Relaxed surfaces of Nb3Te5Bi2 (R3m)

Miller indices refer to the conventional cell with roughly a = 14.1 Å, c = 8.6 Å. A slab's termination, or an adsorbate's site, needn't be the most stable one. Unless it was free, the lattice is the bulk crystal's, which may come from another functional.

A (10-11) slab (16 Bi, 24 Nb and 40 Te atoms), relaxed in r2SCAN+rVV10 with the first 32 atoms held:
80
Lattice="8.6276 0 0 -2.8807 16.27 0 0 0 28.8762" pbc="T T F"
Nb 2.046 1.433 11.621
Nb 0.841 6.683 11.621
Nb 4.92 9.568 11.621
Nb 3.715 14.818 11.621
Te 1.445 4.062 12.701
Te -1.438 8.125 12.701
Te 4.319 12.197 12.701
Te 1.436 16.26 12.701
Nb 3.827 2.686 13.79
Te 6.721 2.696 13.808
Nb -0.934 5.421 13.79
Te 0.966 10.831 13.808
Nb 6.701 10.821 13.79
Nb 1.94 13.556 13.79
Te 4.806 5.403 13.973
Te -0.948 13.538 13.973
Te 1.445 1.055 14.438
Te 1.398 7.124 14.438
Te 4.319 9.19 14.438
Te 4.271 15.259 14.438
Nb 7.694 1.32 16.16
Te 4.806 1.487 16.235
Te -0.129 4.099 16.235
Bi 2.841 4.094 16.227
Bi 6.695 6.82 16.227
Nb 3.715 6.946 16.17
Nb 1.94 9.455 16.16
Te -0.948 9.622 16.235
Te 2.744 12.234 16.235
Bi 5.714 12.229 16.227
Bi 0.94 14.955 16.227
Nb -2.04 15.081 16.17
Te 5.67 4.191 7.057
Te -0.089 12.326 7.058
Bi 5.805 0.086 9.089
Bi 0.857 2.689 9.089
Te 2.024 5.576 9.083
Te 5.567 8.085 9.082
Bi 0.05 8.222 9.09
Bi 3.73 10.823 9.089
Te 4.897 13.711 9.084
Te -0.187 16.22 9.083
Nb 6.55 2.937 9.272
Nb 0.796 11.072 9.272
Nb 4.854 5.336 9.351
Nb -0.9 13.471 9.353
Te 4.285 3.049 10.923
Te 7.2 5.109 10.924
Te -1.469 11.182 10.924
Te 1.446 13.244 10.923
Bi 7.714 1.292 11.412
Bi 1.96 9.426 11.412
Bi 3.801 6.824 11.605
Bi -1.953 14.959 11.607
Te 1.392 1.004 17.821
Te 4.308 15.332 17.812
Te 1.454 7.158 17.895
Te 4.247 9.172 17.891
Nb 3.662 2.53 18.629
Bi 4.835 5.381 18.603
Bi -0.952 13.519 18.618
Nb 2.086 13.739 18.628
Nb -0.744 5.534 18.694
Nb 6.496 10.725 18.691
Bi 0.908 10.909 18.731
Bi 6.684 2.751 18.75
Te 7.174 8.127 19.706
Te 1.663 3.966 19.923
Te 4.151 12.307 19.87
Te 1.426 16.22 20.073
Nb 1.792 1.219 20.447
Nb 3.968 15.048 20.442
Nb 1.088 6.893 20.618
Nb 4.642 9.39 20.618
Te -1.941 14.876 21.136
Te 7.704 1.376 21.2
Te 3.868 6.752 21.214
Te 1.87 9.529 21.27
Te -0.921 5.403 21.59
Te 6.662 10.863 21.59

A (11-20) slab (16 Bi, 24 Nb and 40 Te atoms), relaxed in r2SCAN+rVV10:
80
Lattice="9.9644 0 0 0.0127 14.0962 0 0 0 28.8743" pbc="T T F"
Te 7.373 3.606 7.485
Te 7.543 10.603 7.486
Bi 1.565 0.061 8.301
Bi 6.997 7.071 8.34
Te 3.716 7.121 8.418
Nb 9.663 2.574 8.519
Nb 5.223 9.616 8.515
Te 8.344 0.041 8.607
Nb 5.184 4.643 8.75
Nb 9.724 11.655 8.742
Te 4.916 1.733 9.11
Te 0.13 5.286 9.13
Te 0.144 8.797 9.148
Te 4.915 12.342 9.115
Bi 1.548 2.218 10.823
Bi 3.363 9.437 10.816
Te 3.289 4.643 10.862
Nb 1.645 7.007 10.907
Nb 8.588 7.034 10.92
Bi 6.638 9.248 10.939
Te 1.62 11.87 10.882
Nb 3.471 14.069 10.92
Nb 6.497 14.072 10.916
Bi 8.227 2.387 10.965
Te 6.668 4.891 11.002
Te 8.2 11.732 11.005
Te 4.956 1.764 12.656
Te 0.048 5.287 12.71
Te 0.059 8.816 12.662
Te 4.964 12.339 12.707
Te 3.441 7.083 13.136
Te 8.348 0.039 13.188
Bi 1.656 0.034 13.254
Nb 4.951 4.637 13.291
Bi 6.712 7.085 13.315
Nb 9.938 11.683 13.296
Nb 9.939 2.471 13.4
Nb 4.955 9.52 13.39
Te 2.469 3.543 14.43
Te 7.451 3.543 14.444
Te 2.471 10.593 14.427
Te 7.453 10.593 14.447
Nb 4.957 2.471 15.475
Nb 9.937 9.52 15.484
Bi 6.639 0.034 15.62
Nb 9.933 4.637 15.583
Bi 1.73 7.085 15.559
Nb 4.956 11.683 15.578
Te 3.366 0.039 15.686
Te 8.424 7.083 15.738
Te 9.938 1.764 16.219
Te 5.031 5.287 16.165
Te 5.041 8.816 16.212
Te 9.946 12.339 16.167
Bi 3.245 2.387 17.909
Te 1.686 4.891 17.872
Bi 1.656 9.248 17.936
Te 3.218 11.732 17.869
Te 8.271 4.643 18.013
Nb 3.605 7.034 17.954
Nb 6.628 7.007 17.967
Te 6.602 11.87 17.992
Nb 1.515 14.072 17.959
Nb 8.453 14.069 17.954
Bi 6.531 2.218 18.052
Bi 8.345 9.437 18.058
Te 5.112 5.286 19.745
Te 5.126 8.797 19.726
Te 9.898 1.733 19.764
Te 9.897 12.342 19.759
Nb 0.201 4.643 20.124
Nb 4.742 11.655 20.132
Te 3.362 0.041 20.267
Nb 4.681 2.574 20.355
Nb 0.241 9.616 20.36
Bi 2.015 7.071 20.534
Te 8.698 7.121 20.456
Bi 6.547 0.061 20.574
Te 2.391 3.606 21.389
Te 2.561 10.603 21.388

A (10-11) slab (8 Bi, 12 Nb and 20 Te atoms), relaxed in r2SCAN+rVV10 with the first 16 atoms held:
40
Lattice="8.6276 0 0 -2.8734 8.135 0 0 0 28.4106" pbc="T T F"
Nb 6.595 1.452 11.621
Nb -0.827 6.702 11.621
Te 4.317 0.01 12.701
Te -1.428 4.073 12.701
Nb 4.821 2.714 13.79
Nb 0.954 5.449 13.79
Te 3.847 5.439 13.808
Te 1.933 2.732 13.973
Te 7.152 1.011 14.438
Te -1.428 7.08 14.438
Nb 0.841 1.189 16.17
Bi 3.821 1.315 16.227
Bi -0.033 4.041 16.227
Te 5.625 4.036 16.235
Te 1.933 6.648 16.235
Nb 4.821 6.815 16.16
Te 3.948 3.163 7.314
Te 1.667 4.776 7.314
Te 2.674 0.027 9.104
Te -0.865 2.53 9.104
Bi 6.67 5.45 9.061
Bi 2.918 8.105 9.061
Nb 3.709 5.244 9.229
Nb 1.966 2.779 9.313
Te 4.311 3.05 10.944
Te 1.44 5.081 10.944
Bi 4.83 6.829 11.384
Bi 0.932 1.318 11.59
Te 7.21 0.955 17.835
Te -1.501 7.117 17.835
Bi 1.95 2.757 18.62
Nb 5.028 2.544 18.656
Nb 0.724 5.588 18.656
Bi 3.794 5.364 18.771
Te 4.309 0.053 20.032
Te -1.385 4.08 20.032
Nb 6.863 1.263 20.46
Nb -1.094 6.892 20.46
Te 0.974 1.377 21.122
Te 4.802 6.788 21.197

A (21-31) slab (12 Bi, 18 Nb and 30 Te atoms), relaxed in r2SCAN+rVV10 with the first 20 atoms held:
60
Lattice="8.6276 0 0 -0.0073 14.0962 0 0 0 26.0142" pbc="T T F"
Bi 8.595 0.043 11.491
Te 5.625 0.051 11.496
Te 7.19 3.564 11.458
Te 7.192 10.612 11.462
Te 4.319 5.303 12.521
Te 4.271 8.823 12.495
Bi 1.952 2.262 12.771
Nb 1.94 7.024 12.785
Nb 4.813 11.703 12.82
Te 1.925 11.885 12.802
Nb 4.92 2.486 12.901
Te 7.68 7.1 12.952
Nb 6.588 9.535 14.083
Bi 3.821 0.045 14.217
Te 0.966 4.674 14.163
Nb 6.701 4.656 14.152
Bi 0.94 9.455 14.196
Nb 0.834 14.084 14.343
Te 7.144 12.352 14.522
Te 7.19 1.776 14.557
Te 1.206 3.791 7.387
Bi 2.515 6.612 7.366
Te 8.162 7.117 7.357
Te 1.272 10.503 7.472
Te 7.103 1.869 8.408
Bi 4.753 9.142 8.425
Te 4.873 4.887 8.537
Te 7.188 12.309 8.487
Te 2.131 0.058 8.872
Nb 7.653 4.7 8.91
Nb 7.757 9.528 8.916
Nb 4.956 14.064 8.864
Te 3.871 11.574 9.949
Nb 0.821 2.535 10.001
Bi 3.833 2.495 10.024
Nb 0.933 11.674 10.079
Nb 3.652 6.999 10.199
Bi 6.603 7.147 10.184
Te 1.362 5.304 10.536
Te 1.42 8.799 10.498
Te 4.321 3.632 15.424
Te 4.315 10.563 15.401
Bi 5.718 7.094 15.544
Te 2.741 7.103 15.576
Te 1.348 1.799 16.739
Nb 1.935 4.654 16.818
Te 1.412 12.322 16.842
Nb 7.611 14.072 16.784
Nb 2.081 9.554 16.918
Te 4.743 0.08 17.028
Bi 7.681 9.395 17.024
Te 7.629 4.698 17.096
Nb 3.774 2.619 17.845
Nb 3.94 11.603 17.839
Nb 6.345 7.033 18.291
Bi 6.594 2.186 18.416
Bi 0.752 7.118 18.379
Te 6.687 11.948 18.471
Te 4.086 5.204 18.659
Te 4.261 8.981 18.665

A (01-12) slab (12 Bi, 18 Nb and 30 Te atoms), relaxed in r2SCAN+rVV10 with the first 24 atoms held:
60
Lattice="8.6276 0 0 0 14.0873 0 0 0 27.0328" pbc="T T F"
Te 2.751 0 11.503
Bi 5.721 0 11.493
Te 4.278 3.518 11.46
Te 4.278 10.569 11.46
Te 7.199 5.307 12.494
Te 7.199 8.78 12.494
Nb 0.954 7.044 12.749
Te 3.847 7.044 12.769
Bi 0.948 2.36 12.857
Nb 6.595 2.498 12.871
Nb 6.595 11.589 12.871
Bi 0.948 11.727 12.857
Bi 7.706 0 14.055
Nb 4.821 4.675 14.117
Nb 4.821 9.412 14.117
Nb 2.046 0 14.314
Te 1.933 4.782 14.266
Te 1.933 9.305 14.266
Te 4.317 1.789 14.527
Te 4.317 12.298 14.527
Te 7.152 3.525 15.53
Te 7.152 10.562 15.53
Te 5.625 7.044 15.573
Bi 8.595 7.044 15.564
Bi 3.698 7.044 7.259
Te 1.614 3.591 7.471
Te 1.614 10.496 7.471
Te 4.418 1.818 8.445
Te 4.418 12.27 8.445
Te 0.814 0 8.527
Bi 6.832 4.977 8.474
Bi 6.832 9.11 8.474
Nb 6.611 0 8.819
Nb 3.79 4.59 8.863
Nb 3.79 9.497 8.863
Nb 1.976 2.401 10.029
Nb 1.976 11.686 10.029
Te 7.677 2.4 10.082
Bi 4.911 7.044 10.061
Te 7.677 11.688 10.082
Nb 7.813 7.044 10.284
Te 1.449 5.295 10.443
Te 1.449 8.792 10.443
Te 6.648 0 16.72
Te 1.432 1.747 16.651
Te 1.432 12.34 16.651
Nb 3.846 0 16.771
Nb 0.822 4.505 16.926
Nb 0.822 9.582 16.926
Bi 3.843 4.616 17.131
Bi 3.843 9.471 17.131
Nb 7.616 2.238 18.045
Nb 7.616 11.849 18.045
Bi 2.121 7.044 18.247
Nb 5.186 7.044 18.236
Te 4.8 2.076 18.458
Te 4.8 12.011 18.458
Te 7.356 4.993 18.74
Te 7.356 9.094 18.74
Te 8.2 0 19.681

A (10-10) slab (12 Bi, 18 Nb and 30 Te atoms), relaxed in r2SCAN+rVV10 with the first 20 atoms held:
60
Lattice="8.6349 0 0 0 14.0873 0 0 0 26.0118" pbc="T T F"
Te 7.216 3.518 11.457
Bi 5.64 7.044 11.487
Te 8.594 7.044 11.487
Te 7.216 10.569 11.457
Te 1.46 1.789 12.516
Te 1.46 12.298 12.516
Nb 3.784 0 12.819
Bi 6.766 0 12.828
Bi 3.888 4.683 12.85
Bi 3.888 9.404 12.85
Nb 0.905 4.675 12.854
Nb 0.905 9.412 12.854
Nb 7.773 2.498 14.111
Te 2.009 7.044 14.098
Nb 7.773 11.589 14.111
Te 4.887 2.261 14.248
Te 4.887 11.826 14.248
Nb 4.895 7.044 14.371
Te 7.216 5.307 14.555
Te 7.216 8.78 14.555
Te 6.064 0 7.339
Bi 2.963 0 7.402
Te 4.49 3.342 7.471
Te 4.49 10.745 7.471
Bi 0.985 2.224 8.513
Te 7.239 5.187 8.465
Te 7.239 8.901 8.465
Bi 0.985 11.863 8.513
Bi 3.69 7.044 8.652
Nb 6.672 2.332 8.911
Nb 0.729 7.044 8.888
Nb 6.672 11.755 8.911
Nb 4.903 4.517 10.042
Te 1.981 4.689 10.046
Te 1.981 9.399 10.046
Nb 4.903 9.571 10.042
Te 7.84 0 10.084
Nb 2.054 0 10.254
Te 4.35 1.723 10.535
Te 4.35 12.364 10.535
Te 1.47 3.488 15.402
Te 1.47 10.599 15.402
Bi 8.521 0 15.542
Te 2.837 0 15.556
Te 4.397 5.228 16.814
Nb 6.771 7.044 16.801
Te 4.397 8.859 16.814
Nb 3.738 2.376 16.86
Bi 1.099 7.044 16.904
Nb 3.738 11.711 16.86
Bi 6.799 2.46 17.079
Bi 6.799 11.627 17.079
Nb 1.949 4.45 17.849
Nb 1.949 9.637 17.849
Te 5.093 0 18.224
Nb 7.987 0 18.332
Te 7.824 4.956 18.466
Te 7.824 9.131 18.466
Te 1.551 1.852 18.66
Te 1.551 12.235 18.66
